Relaxed structures: P4/nmm InBi(001) on Pm-3m LaMg(100)

5 cells of InBi(001) on 8 of LaMg(100), with [2-10] along [011]; the film is strained by +3.0% and +3.0% in the plane and −6.5% along its normal. The learned potential PET-MAD placed the film on the substrate, for up to three pairs of terminations. DFT then relaxed up to 6 Å on each side of the interface, with the rest of the substrate held and the rest of the film rigid, and the same atoms of each slab alone.

The interface (30 Bi, 30 In, 24 La and 24 Mg atoms), relaxed in r2SCAN+rVV10:
108
Lattice="7.9269 7.9269 0 -7.9269 7.9269 0 0 0 38.4" pbc="T T F"
Mg -1.98 5.938 6.78
Mg 1.984 5.938 6.78
Mg -5.943 9.901 6.78
Mg -1.98 9.901 6.78
Mg 1.984 9.901 6.78
Mg 5.947 9.901 6.78
Mg -1.98 13.865 6.78
Mg 1.984 13.865 6.78
La 0 3.959 8.755
La -3.963 7.923 8.755
La 0 7.923 8.755
La 3.964 7.923 8.755
La -3.963 11.886 8.755
La 0 11.886 8.755
La 3.964 11.886 8.755
La 0 15.85 8.755
Mg -1.979 1.979 10.739
Mg -5.943 5.942 10.739
Mg -1.979 5.942 10.739
Mg 1.984 5.942 10.739
Mg -5.943 9.906 10.739
Mg -1.979 9.906 10.739
Mg 1.984 9.906 10.739
Mg -1.979 13.869 10.739
La 3.896 4.017 12.633
La 0.054 3.946 12.668
La -7.876 7.938 12.665
La 0.002 7.859 12.702
La 0.005 11.944 12.675
La 3.975 11.874 12.657
La -3.945 7.914 12.761
La 3.915 7.9 12.789
Mg -1.932 1.99 14.505
Mg -1.943 10.115 14.526
Mg -1.994 5.755 14.571
Mg 1.895 10.07 14.599
Mg -1.889 13.887 14.574
Mg 1.909 5.88 14.736
Mg 1.982 1.999 14.75
Mg 1.974 13.753 14.836
La -0.149 8.092 16.304
La -3.761 12.053 16.549
La -3.534 7.909 16.74
La 3.857 8.13 16.746
La -0.174 3.881 16.826
La 7.848 7.875 16.763
La 4.025 11.58 16.893
La -0.217 11.482 17.591
Bi -5.687 9.914 17.823
Bi -5.824 5.869 17.91
Bi 1.804 6.073 17.851
Bi 5.697 6.121 18.678
Bi 5.944 9.675 18.839
In -2.048 5.792 18.878
In 2.109 9.785 19.274
In -1.197 8.772 19.41
In -2.967 11.206 19.921
In -4.205 7.947 20.078
In 0.569 2.143 20.301
Bi -3.678 3.748 20.448
In 0.233 13.775 20.368
In 0.645 4.991 20.459
In 3.306 7.367 20.484
Bi 0.068 10.962 21.255
Bi -1.34 6.802 21.724
Bi 3.283 4.75 21.921
Bi -6.434 7.884 22.034
In 4.654 9.49 22.639
Bi -0.238 3.221 23.329
Bi 6.104 6.392 23.329
Bi 1.348 7.977 23.329
Bi -3.408 9.562 23.329
Bi 2.933 12.733 23.329
In 2.138 2.426 25.156
In -2.618 4.011 25.156
In 0.552 5.596 25.158
In -4.204 7.181 25.158
In 3.724 7.182 25.156
In -1.032 8.768 25.156
In 6.894 8.767 25.158
In 2.138 10.352 25.158
In -2.618 11.938 25.158
In 0.553 13.524 25.156
Bi 2.933 4.806 26.988
Bi -1.824 6.391 26.988
Bi -6.58 7.977 26.988
Bi 4.518 9.562 26.988
Bi -0.238 11.147 26.988
Bi -0.23 3.223 28.166
Bi 6.111 6.394 28.166
Bi 1.355 7.979 28.166
Bi -3.401 9.565 28.166
Bi 2.941 12.735 28.166
In 2.148 2.43 29.986
In -2.608 4.016 29.986
In 0.558 5.6 29.985
In -4.198 7.185 29.985
In 3.733 7.186 29.986
In -1.023 8.772 29.986
In 6.899 8.771 29.985
In 2.143 10.356 29.985
In -2.613 11.941 29.985
In 0.562 13.528 29.986
Bi 2.934 4.812 31.707
Bi -1.822 6.398 31.707
Bi -6.578 7.983 31.707
Bi 4.519 9.568 31.707
Bi -0.237 11.154 31.707

The strained slab of P4/nmm InBi(001) alone (30 Bi and 30 In atoms), relaxed in r2SCAN+rVV10:
60
Lattice="7.9269 7.9269 0 -7.9269 7.9269 0 0 0 26.88" pbc="T T F"
Bi -0.281 3.312 6.734
Bi 6.06 6.483 6.734
Bi 1.304 8.068 6.734
Bi -3.452 9.653 6.734
Bi 2.889 12.824 6.734
In 2.097 2.519 8.488
In -2.66 4.104 8.487
In 0.511 5.69 8.488
In -4.246 7.275 8.488
In 3.682 7.276 8.488
In -1.075 8.859 8.488
In 6.852 8.861 8.488
In 2.096 10.446 8.488
In -2.66 12.031 8.488
In 0.511 13.616 8.489
Bi 2.889 4.899 10.341
Bi -1.869 6.481 10.34
Bi -6.624 8.068 10.341
Bi 4.474 9.654 10.34
Bi -0.283 11.237 10.341
Bi -0.281 3.312 11.622
Bi 6.06 6.483 11.622
Bi 1.304 8.068 11.622
Bi -3.452 9.653 11.622
Bi 2.889 12.824 11.622
In 2.095 2.517 13.449
In -2.661 4.102 13.449
In 3.68 7.273 13.449
In -1.076 8.859 13.449
In 0.509 13.615 13.449
In 0.509 5.687 13.451
In -4.247 7.272 13.451
In 6.85 8.858 13.451
In 2.094 10.443 13.451
In -2.662 12.028 13.451
Bi 2.889 4.897 15.281
Bi -1.867 6.482 15.281
Bi -6.623 8.067 15.281
Bi 4.474 9.653 15.281
Bi -0.282 11.238 15.281
Bi -0.274 3.314 16.459
Bi 6.068 6.485 16.459
Bi 1.311 8.07 16.459
Bi -3.445 9.655 16.459
Bi 2.897 12.826 16.459
In 2.104 2.521 18.279
In -2.652 4.106 18.279
In 0.514 5.691 18.278
In -4.242 7.276 18.278
In 3.689 7.277 18.279
In -1.067 8.863 18.279
In 6.856 8.862 18.278
In 2.1 10.447 18.278
In -2.657 12.032 18.278
In 0.519 13.619 18.279
Bi 2.89 4.903 20
Bi -1.866 6.489 20
Bi -6.622 8.074 20
Bi 4.476 9.659 20
Bi -0.28 11.245 20

The interface (30 Bi, 30 In, 24 La and 24 Mg atoms), relaxed in r2SCAN+rVV10:
108
Lattice="7.9269 7.9269 0 -7.9269 7.9269 0 0 0 38.4" pbc="T T F"
La -0.004 3.962 7.146
La 3.96 3.962 7.146
La -3.967 7.925 7.146
La -0.004 7.925 7.146
La 3.96 7.925 7.146
La 7.923 7.925 7.146
La -0.004 11.889 7.146
La 3.96 11.889 7.146
Mg 1.98 1.981 8.991
Mg -1.983 5.944 8.991
Mg 1.98 5.944 8.991
Mg 5.944 5.944 8.991
Mg -1.983 9.908 8.991
Mg 1.98 9.908 8.991
Mg 5.944 9.908 8.991
Mg 1.98 13.871 8.991
La -0.005 3.964 10.959
La 3.959 3.964 10.959
La -3.968 7.928 10.959
La -0.005 7.928 10.959
La 3.959 7.928 10.959
La 7.922 7.928 10.959
La -0.005 11.891 10.959
La 3.959 11.891 10.959
Mg -5.895 5.954 12.917
Mg -2.136 6.042 12.911
Mg 5.935 6.004 12.915
Mg 2.066 6.101 12.908
Mg -5.796 9.816 12.904
Mg 5.839 9.759 12.908
Mg -2.048 9.901 12.912
Mg 1.992 9.851 12.916
La -0.006 3.961 14.263
La 3.978 4.068 14.822
La -7.834 7.915 14.824
La -0.104 7.959 14.828
La 3.937 11.795 14.833
La -0.008 11.887 14.998
La -3.971 7.931 15.11
La 3.962 7.919 15.114
Mg -1.492 2.21 16.723
Mg 1.77 2.497 16.721
Mg -1.757 5.45 16.715
Mg 1.454 5.723 16.709
Mg -2.191 10.107 17.249
Mg 2.125 13.698 17.231
Mg -1.779 14.043 17.229
Mg 1.821 9.737 17.252
Bi 3.658 4.463 18.171
Bi -0.46 7.647 18.171
Bi -7.48 8.252 18.172
Bi 4.265 11.478 18.188
Bi -0.005 11.878 18.482
In -3.988 7.94 18.558
In 4.005 7.946 18.571
In -1.519 2.089 19.941
In 1.494 5.874 19.929
In 1.894 2.471 19.951
In -1.921 5.529 19.964
In 0.431 14.256 20.79
In -0.449 9.481 20.888
In 2.47 11.432 20.922
In -2.473 12.381 20.885
Bi -4.474 6.379 21.275
Bi 5.578 7.49 21.297
Bi 2.383 8.386 21.258
Bi -3.494 9.536 21.263
Bi -0.019 3.987 21.731
Bi 3.16 5.57 23.201
Bi -1.596 7.155 23.201
Bi -6.352 8.741 23.201
Bi 4.746 10.326 23.201
Bi -0.011 11.912 23.201
In -0.805 1.605 25.028
In 2.365 3.189 25.03
In -2.391 4.774 25.03
In 0.78 6.361 25.028
In -3.976 7.946 25.028
In 3.95 7.945 25.03
In -0.806 9.531 25.03
In 2.365 11.117 25.028
In -2.391 12.702 25.028
In 0.779 14.287 25.03
Bi -0.011 3.984 26.86
Bi -4.767 5.57 26.86
Bi 6.33 7.155 26.86
Bi 1.574 8.74 26.86
Bi -3.182 10.326 26.86
Bi 3.168 5.572 28.038
Bi -1.589 7.158 28.038
Bi -6.345 8.743 28.038
Bi 4.753 10.328 28.038
Bi -0.003 11.914 28.038
In -0.796 1.609 29.858
In 2.37 3.193 29.857
In -2.386 4.778 29.857
In 0.789 6.365 29.858
In 3.956 7.949 29.857
In -3.967 7.95 29.858
In -0.8 9.535 29.857
In 2.375 11.121 29.858
In -2.381 12.706 29.858
In 0.785 14.291 29.857
Bi -0.01 3.991 31.579
Bi -4.766 5.576 31.579
Bi 6.332 7.161 31.579
Bi 1.576 8.747 31.579
Bi -3.181 10.332 31.579
